Relaxed structures from a DFT study of these cases:
- bulk tetragonal (P4mm) KNbO3; stress-free
- bulk CsCl-type NiAl; stress-free
- a shorted capacitor of tetragonal (P4mm) KNbO3 (001) between Ni-ended NiAl(001) electrodes; 17 cation planes thick, ending in NbO2, CsCl-type NiAl strained to fit the film, abrupt single-domain model

They can include metastable forms, forms that only their symmetry keeps from distorting, and reference structures, such as a clean host or a free molecule. Many lattices were held, and may come from another functional. Learned potentials proposed many of the starting structures, and made any amorphous part.

A periodic stack of film and electrode (6 Al, 8 K, 9 Nb, 8 Ni and 26 O atoms), relaxed in r2SCAN+rVV10 with its third lattice vector free:
57
Lattice="3.9696 0 0 0 3.9696 0 0 0 44.6758" pbc="T T T"
K 0 0 0.044
O 1.985 0 1.965
O 0 1.985 1.965
Nb 1.985 1.985 2.101
O 1.985 1.985 3.977
K 0 0 4.063
O 1.985 0 6.004
O 0 1.985 6.004
Nb 1.985 1.985 6.14
O 1.985 1.985 8.016
K 0 0 8.1
O 1.985 0 10.045
O 0 1.985 10.045
Nb 1.985 1.985 10.179
K 0 0 12.137
O 1.985 1.985 12.057
O 1.985 0 14.085
O 0 1.985 14.085
Nb 1.985 1.985 14.217
O 1.985 1.985 16.097
K 0 0 16.176
O 1.985 0 18.126
O 0 1.985 18.126
Nb 1.985 1.985 18.251
O 1.985 1.985 20.139
K 0 0 20.208
O 1.985 0 22.166
O 0 1.985 22.166
Nb 1.985 1.985 22.272
K 0 0 24.232
O 1.985 1.985 24.178
O 1.985 0 26.206
O 0 1.985 26.206
Nb 1.985 1.985 26.27
K 0 0 28.228
O 1.985 1.985 28.211
O 1.985 0 30.208
O 0 1.985 30.208
Nb 1.985 1.985 30.24
Ni 1.985 0 32.116
Ni 0 1.985 32.116
Al 0 0 33.481
Al 1.985 1.985 33.472
Ni 1.985 0 34.928
Ni 0 1.985 34.928
Al 0 0 36.414
Al 1.985 1.985 36.414
Ni 1.985 0 37.904
Ni 0 1.985 37.904
Al 0 0 39.351
Al 1.985 1.985 39.353
Ni 1.985 0 40.717
Ni 0 1.985 40.717
O 1.985 0 42.635
O 0 1.985 42.635
Nb 1.985 1.985 42.725
O 1.985 1.985 44.616
